Relaxed structures: P63/mmc Sm(0001) on Pm-3m TmTl(110)

10 cells of Sm(0001) on 6 of TmTl(110), with [1-100] along [1-11]; the film is strained by +2.1% and +0.0% in the plane and −0.6% along its normal. The learned potential PET-MAD placed the film on the substrate, for up to three pairs of terminations. DFT then relaxed up to 6 Å on each side of the interface, with the rest of the substrate held and the rest of the film rigid, and the same atoms of each slab alone.

The interface (Sm40Tl30Tm30), relaxed in r2SCAN+rVV10:
100
Lattice="3.7073 5.243 0 -14.8294 10.4859 0 0 0 35.84" pbc="T T F"
Tl -1.862 2.63 6.727
Tl 1.846 2.63 6.727
Tl -9.276 7.873 6.727
Tl -5.569 7.873 6.727
Tl -1.862 7.873 6.727
Tl -9.276 13.116 6.727
Tm -0.008 0.01 6.826
Tm -7.423 5.253 6.826
Tm -3.715 5.253 6.826
Tm -0.008 5.253 6.826
Tm -11.13 10.496 6.826
Tm -7.423 10.496 6.826
Tl -5.563 5.252 9.533
Tl -1.856 5.252 9.533
Tl 1.852 5.252 9.533
Tl -12.978 10.495 9.533
Tl -9.27 10.495 9.533
Tl -5.563 10.495 9.533
Tm -3.711 2.627 9.553
Tm -0.004 2.627 9.553
Tm -11.126 7.87 9.553
Tm -7.418 7.87 9.553
Tm -3.711 7.87 9.553
Tm -11.126 13.113 9.553
Tm 0 0 12.231
Tl -1.854 2.622 12.231
Tl 1.854 2.622 12.231
Tm -7.415 5.243 12.231
Tm -3.707 5.243 12.231
Tm 0 5.243 12.231
Tl -9.268 7.864 12.231
Tl -5.561 7.865 12.231
Tl -1.854 7.864 12.231
Tm -11.122 10.486 12.231
Tm -7.415 10.486 12.231
Tl -9.268 13.107 12.231
Tl -1.874 5.076 14.786
Tl 1.867 5.118 14.846
Tl -5.619 10.287 14.825
Tl -12.953 10.357 14.836
Tl -9.265 10.351 14.824
Tm 0.067 2.479 14.927
Tl -5.555 5.081 14.875
Tm -7.454 7.645 14.919
Tm -3.749 7.724 14.931
Tm -0.02 7.705 14.915
Tm -11.077 13.008 14.935
Tm -7.389 12.984 14.906
Tm -7.49 10.014 17.393
Tm -11.175 10.507 17.439
Tl -1.876 2.136 17.536
Tm -3.543 5.016 17.523
Tm -0.182 4.988 17.494
Tm -3.814 10.352 17.501
Tm -11.131 15.329 17.535
Tl -5.529 7.505 17.716
Tl -9.553 7.606 17.733
Tl -1.912 7.862 17.653
Tl -8.999 12.864 17.698
Tl 1.687 2.446 17.8
Sm -1.9 3.142 20.444
Sm -7.777 7.306 20.36
Sm -10.579 12.95 20.385
Sm 1.497 4.662 20.47
Sm -5.138 5.085 20.485
Sm -1.532 6.6 20.482
Sm -4.498 8.696 20.487
Sm -10.794 9.177 20.503
Sm -7.498 10.941 20.553
Sm -13.755 11.331 20.557
Sm 0.212 2.877 23.32
Sm 0.59 6.529 23.34
Sm -5.757 7.051 23.344
Sm -8.683 9.139 23.34
Sm -5.353 10.727 23.334
Sm -8.364 12.819 23.307
Sm -2.816 4.957 23.392
Sm -2.394 8.588 23.36
Sm -11.64 11.223 23.354
Sm -11.289 14.904 23.412
Sm -1.928 2.992 26.301
Sm 1.408 4.565 26.301
Sm -4.894 5.089 26.301
Sm -1.557 6.662 26.301
Sm -7.86 7.187 26.301
Sm -4.523 8.759 26.301
Sm -10.826 9.284 26.301
Sm -7.489 10.857 26.301
Sm -13.792 11.381 26.301
Sm -10.455 12.954 26.301
Sm -1.082 1.042 29.063
Sm -4.048 3.139 29.063
Sm -0.711 4.712 29.063
Sm -7.013 5.237 29.063
Sm -3.677 6.809 29.063
Sm -9.979 7.334 29.063
Sm -6.643 8.907 29.063
Sm -12.945 9.431 29.063
Sm -9.609 11.004 29.063
Sm -12.575 13.101 29.063

The strained slab of P63/mmc Sm(0001) alone (Sm40), relaxed in r2SCAN+rVV10:
40
Lattice="3.7073 5.243 0 -14.8294 10.4859 0 0 0 21.6" pbc="T T F"
Sm -1.914 2.993 6.48
Sm 1.422 4.563 6.48
Sm -4.879 5.087 6.479
Sm -1.545 6.661 6.478
Sm -7.847 7.185 6.478
Sm -4.509 8.76 6.479
Sm -10.812 9.284 6.477
Sm -7.475 10.855 6.478
Sm -13.779 11.38 6.48
Sm -10.442 12.953 6.478
Sm 0.209 2.848 9.26
Sm -2.757 4.946 9.26
Sm 0.579 6.518 9.258
Sm -5.724 7.043 9.257
Sm -2.387 8.616 9.259
Sm -8.69 9.139 9.257
Sm -5.353 10.713 9.259
Sm -11.655 11.237 9.258
Sm -8.318 12.809 9.257
Sm -11.284 14.906 9.259
Sm -1.912 2.995 12.24
Sm 1.424 4.568 12.24
Sm -4.878 5.092 12.24
Sm -1.542 6.665 12.24
Sm -7.844 7.189 12.24
Sm -4.508 8.762 12.24
Sm -10.81 9.287 12.24
Sm -7.473 10.86 12.24
Sm -13.776 11.384 12.24
Sm -10.439 12.957 12.24
Sm -1.066 1.045 15.002
Sm -4.032 3.142 15.002
Sm -0.695 4.715 15.002
Sm -6.998 5.239 15.002
Sm -3.661 6.812 15.002
Sm -9.964 7.337 15.002
Sm -6.627 8.909 15.002
Sm -12.93 9.434 15.002
Sm -9.593 11.007 15.002
Sm -12.559 13.104 15.002
